Relaxed point defects in GaZr4N3 (P63/mmc)

Each is one defect in a periodic cell, named by the atoms that it adds and removes. Nearby atoms may have rearranged, and its site needn't be the most stable one. Unless it was free, the lattice is the bulk crystal's, which may come from another functional.

One Ga vacancy (Ga13N42Zr56, net moment 0.6 μB), relaxed in r2SCAN:
111
Lattice="-8.1218 -2.8135 0 6.4974 -5.627 0 0 0 24.6304" pbc="T T T"
N -1.623 -8.439 0.016
N -3.248 -5.629 0.016
N -0.002 -5.626 0.016
N 3.248 -5.629 0.011
N -4.871 -2.814 0.011
N -1.625 -2.812 0.011
N 1.624 -2.813 0.01
Zr -1.624 -6.565 1.397
Zr 1.62 -6.566 1.384
Zr -6.493 -3.753 1.385
Zr -3.246 -3.755 1.384
Zr 3.245 -3.754 1.385
Zr -0.001 -3.746 1.385
Zr -1.623 -0.933 1.384
N 0.01 -7.506 2.657
N -4.853 -4.697 2.669
N -1.626 -4.679 2.657
N 1.607 -4.703 2.669
N 4.865 -4.696 2.657
N -3.249 -1.876 2.653
N -0.003 -1.854 2.669
Zr -3.252 -5.628 3.933
Zr 0.001 -5.623 3.933
Zr 3.258 -5.628 3.935
Zr -4.876 -2.805 3.935
Zr -1.63 -2.821 3.935
Zr 1.624 -2.813 3.929
Zr 0.003 -0.003 3.933
Ga 1.604 -6.529 6.158
Ga -3.269 -3.786 6.158
Ga -0.014 -3.803 6.158
Ga -6.535 -3.714 6.158
Ga 3.3 -3.738 6.158
Ga -1.584 -0.938 6.158
Zr -3.252 -5.628 8.382
Zr 0.001 -5.623 8.382
Zr 3.258 -5.628 8.38
Zr -4.876 -2.805 8.38
Zr -1.63 -2.821 8.38
Zr 1.624 -2.813 8.386
Zr 0.003 -0.003 8.382
N -4.853 -4.697 9.646
N 1.607 -4.703 9.646
N -0.003 -1.854 9.646
N 0.01 -7.506 9.658
N -1.626 -4.679 9.658
N 4.865 -4.696 9.658
N -3.249 -1.876 9.662
Zr -1.624 -6.565 10.918
Zr 1.62 -6.566 10.931
Zr -6.493 -3.753 10.93
Zr -3.246 -3.755 10.931
Zr 3.245 -3.754 10.93
Zr -0.001 -3.746 10.93
Zr -1.623 -0.933 10.931
N -1.623 -8.439 12.3
N -3.248 -5.629 12.3
N -0.002 -5.626 12.3
N 3.248 -5.629 12.304
N -4.871 -2.814 12.304
N -1.625 -2.812 12.304
N 1.624 -2.813 12.305
Zr 0 -7.503 13.661
Zr -4.874 -4.69 13.659
Zr -1.624 -4.689 13.661
Zr 1.624 -4.688 13.659
Zr 4.873 -4.689 13.661
Zr -3.249 -1.876 13.661
Zr 0.001 -1.876 13.659
N -1.624 -6.565 14.933
N 1.624 -6.564 14.933
N -6.498 -3.751 14.933
N -3.249 -3.752 14.933
N -0.001 -3.752 14.933
N 3.249 -3.751 14.933
N -1.624 -0.938 14.933
Zr -3.249 -5.628 16.223
Zr -0.001 -5.627 16.223
Zr 3.248 -5.627 16.222
Zr -4.873 -2.814 16.222
Zr -1.624 -2.813 16.222
Zr 1.624 -2.813 16.218
Zr 0.001 0 16.223
Ga 0.001 -7.502 18.473
Ga -4.876 -4.691 18.473
Ga -1.626 -4.688 18.473
Ga 1.624 -4.686 18.473
Ga 4.873 -4.691 18.473
Ga -3.249 -1.876 18.473
Ga 0.003 -1.877 18.473
Zr -3.249 -5.628 20.723
Zr -0.001 -5.627 20.723
Zr 3.248 -5.627 20.724
Zr -4.873 -2.814 20.724
Zr -1.624 -2.813 20.724
Zr 1.624 -2.813 20.727
Zr 0.001 0 20.723
N -1.624 -6.565 22.013
N 1.624 -6.564 22.012
N -6.498 -3.751 22.013
N -3.249 -3.752 22.012
N -0.001 -3.752 22.013
N 3.249 -3.751 22.013
N -1.624 -0.938 22.012
Zr 0 -7.503 23.285
Zr -4.874 -4.69 23.286
Zr -1.624 -4.689 23.285
Zr 1.624 -4.688 23.286
Zr 4.873 -4.689 23.285
Zr -3.249 -1.876 23.284
Zr 0.001 -1.876 23.286

One Zr vacancy (Ga14N42Zr55), relaxed in r2SCAN:
111
Lattice="-8.1218 -2.8135 0 6.4974 -5.627 0 0 0 24.6304" pbc="T T T"
N 3.257 -5.624 0.001
N -4.88 -2.808 0.001
N -1.625 -2.822 0.001
Zr 1.575 -6.566 1.378
Zr -3.223 -3.793 1.378
Zr -0.029 -3.794 1.361
Zr 3.3 -3.755 1.361
Zr -6.52 -3.705 1.361
Zr -1.601 -0.895 1.378
N -4.872 -4.694 2.615
N 1.62 -4.688 2.615
N -3.249 -1.876 2.638
N 0.003 -1.872 2.615
N 0.066 -7.548 2.671
N 4.801 -4.723 2.671
N -1.618 -4.61 2.671
Zr -1.626 -8.389 3.847
Zr -3.204 -5.651 3.847
Zr -0.044 -5.654 3.847
Zr 1.624 -2.813 3.903
Zr 3.19 -5.647 3.954
Zr -4.826 -2.854 3.954
Zr -1.613 -2.753 3.954
Ga -1.624 -6.565 6.14
Ga 1.535 -6.586 6.15
Ga -3.185 -3.818 6.15
Ga 0.011 -3.794 6.133
Ga -6.54 -3.74 6.133
Ga 3.28 -3.72 6.133
Ga -1.598 -0.85 6.15
Zr -1.621 -8.435 8.411
Zr -3.246 -5.633 8.411
Zr -0.006 -5.627 8.411
Zr 3.241 -5.625 8.378
Zr -4.871 -2.821 8.378
Zr -1.619 -2.808 8.378
Zr 1.624 -2.813 8.383
N 0.007 -7.506 9.677
N -4.875 -4.69 9.669
N -1.625 -4.681 9.677
N 1.625 -4.687 9.669
N 4.867 -4.694 9.677
N -3.249 -1.876 9.662
N 0.002 -1.877 9.669
Zr 1.625 -6.566 10.941
Zr -6.494 -3.752 10.944
Zr 3.247 -3.754 10.944
Zr -3.248 -3.75 10.941
Zr -0.001 -3.749 10.944
Zr -1.626 -0.938 10.941
Zr -1.624 -6.565 10.952
N -3.249 -5.626 12.311
N 0.001 -5.627 12.311
N 3.248 -5.627 12.31
N -4.873 -2.814 12.31
N -1.624 -2.813 12.31
N 1.624 -2.813 12.311
N 0 -0.001 12.311
Zr 0 -7.502 13.674
Zr -4.875 -4.688 13.674
Zr -1.625 -4.689 13.674
Zr 1.626 -4.688 13.674
Zr 4.874 -4.69 13.674
Zr -3.249 -1.876 13.673
Zr 0 -1.877 13.674
N -1.624 -6.565 14.945
N 1.626 -6.566 14.944
N -6.497 -3.752 14.945
N 0 -3.751 14.945
N 3.248 -3.751 14.945
N -3.249 -3.75 14.944
N -1.626 -0.938 14.944
Zr -3.249 -5.626 16.225
Zr 0.001 -5.627 16.225
Zr 3.249 -5.627 16.231
Zr -4.873 -2.813 16.231
Zr -1.625 -2.814 16.231
Zr 1.624 -2.813 16.236
Zr -0.001 0 16.225
Ga -0.008 -7.507 18.477
Ga -4.86 -4.684 18.476
Ga -1.616 -4.694 18.477
Ga 1.623 -4.703 18.476
Ga 4.873 -4.68 18.477
Ga -3.249 -1.876 18.477
Ga -0.011 -1.867 18.476
Zr -3.246 -5.62 20.73
Zr 0.005 -5.633 20.73
Zr 3.258 -5.625 20.712
Zr 6.49 -5.628 20.73
Zr -4.879 -2.806 20.712
Zr -1.627 -2.822 20.712
Zr 1.624 -2.813 20.692
N -1.624 -6.565 22.031
N 1.622 -6.57 22.026
N -3.243 -3.751 22.026
N -0.007 -3.776 22.007
N -6.516 -3.733 22.007
N 3.273 -3.745 22.007
N -1.627 -0.933 22.026
Zr -0.034 -7.479 23.346
Zr -4.898 -4.673 23.255
Zr -1.628 -4.73 23.346
Zr 1.651 -4.676 23.255
Zr 4.911 -4.672 23.346
Zr -3.249 -1.876 23.279
Zr -0.002 -1.906 23.255
N -3.336 -5.576 24.574
N 0.088 -5.577 24.574
N 1.624 -2.813 24.619
N -0.001 -0.101 24.574

One N vacancy (Ga14N41Zr56), relaxed in r2SCAN:
111
Lattice="-8.1218 -2.8135 0 6.4974 -5.627 0 0 0 24.6304" pbc="T T T"
N -3.259 -5.618 -0.002
N 0.002 -5.614 0.002
N 3.236 -5.632 0.002
N -4.861 -2.809 -0.002
N -1.627 -2.827 -0.002
N 1.635 -2.822 0.002
Zr -3.249 -3.751 1.339
Zr 1.613 -6.568 1.353
Zr -1.619 -6.52 1.375
Zr -6.461 -3.778 1.375
Zr 3.257 -3.76 1.353
Zr 0.003 -3.74 1.353
Zr -1.666 -0.956 1.375
N 0.007 -7.501 2.637
N -4.872 -4.69 2.643
N -1.625 -4.688 2.643
N 1.624 -4.689 2.635
N 4.868 -4.683 2.637
N -3.25 -1.877 2.643
N -0.003 -1.883 2.637
Zr -3.247 -5.632 3.919
Zr -0.001 -5.632 3.923
Zr 3.253 -5.626 3.923
Zr -4.878 -2.812 3.919
Zr -1.62 -2.81 3.919
Zr 1.621 -2.81 3.923
Zr 0 0 3.898
Ga -1.632 -6.577 6.156
Ga 1.627 -6.573 6.158
Ga -3.249 -3.751 6.158
Ga -6.505 -3.739 6.156
Ga -0.009 -3.75 6.158
Ga 3.255 -3.744 6.158
Ga -1.61 -0.938 6.156
Zr -3.248 -5.627 8.4
Zr 0 -5.628 8.397
Zr 3.25 -5.626 8.397
Zr -4.874 -2.814 8.4
Zr -1.624 -2.813 8.4
Zr 1.623 -2.813 8.397
Zr 0 0 8.402
N 0 -7.502 9.683
N -4.874 -4.69 9.681
N -1.623 -4.689 9.681
N 1.624 -4.689 9.679
N 4.872 -4.689 9.683
N -3.249 -1.875 9.681
N 0.001 -1.876 9.683
Zr -1.625 -6.565 10.952
Zr 1.625 -6.564 10.951
Zr -6.497 -3.751 10.952
Zr -3.249 -3.751 10.951
Zr 0 -3.752 10.951
Zr 3.248 -3.751 10.951
Zr -1.624 -0.938 10.952
N -3.249 -5.627 12.315
N 0 -5.627 12.315
N 3.249 -5.627 12.315
N -4.873 -2.814 12.315
N -1.625 -2.813 12.315
N 1.624 -2.814 12.315
N 0 0 12.315
Zr 0 -7.502 13.678
Zr -4.872 -4.689 13.679
Zr -1.625 -4.689 13.679
Zr 1.624 -4.689 13.679
Zr 4.873 -4.689 13.678
Zr -3.249 -1.876 13.679
Zr 0.001 -1.876 13.678
N -1.625 -6.564 14.947
N 1.625 -6.566 14.95
N -6.496 -3.751 14.947
N -0.001 -3.751 14.95
N 3.249 -3.75 14.95
N -1.625 -0.939 14.947
N -3.249 -3.751 14.951
Zr -3.247 -5.627 16.233
Zr 0 -5.627 16.23
Zr 3.249 -5.627 16.23
Zr -4.874 -2.814 16.233
Zr -1.625 -2.812 16.233
Zr 1.624 -2.813 16.23
Zr 0 0 16.228
Ga -0.014 -7.503 18.474
Ga -4.879 -4.696 18.472
Ga -1.615 -4.691 18.472
Ga 1.624 -4.689 18.472
Ga 4.88 -4.702 18.474
Ga -3.252 -1.867 18.472
Ga 0.007 -1.863 18.474
Zr -3.245 -5.63 20.707
Zr -0.004 -5.631 20.711
Zr 3.254 -5.629 20.711
Zr -4.878 -2.815 20.707
Zr -1.623 -2.809 20.707
Zr 1.623 -2.808 20.711
Zr 0 0 20.732
N -1.622 -6.558 21.993
N 1.626 -6.564 21.987
N -6.493 -3.757 21.993
N -3.249 -3.751 21.996
N 0 -3.753 21.987
N 3.247 -3.751 21.987
N -1.632 -0.939 21.993
Zr 0.042 -7.484 23.255
Zr -4.881 -4.68 23.277
Zr -1.628 -4.701 23.277
Zr 1.624 -4.689 23.291
Zr 4.836 -4.662 23.255
Zr -3.237 -1.873 23.277
Zr -0.005 -1.921 23.255
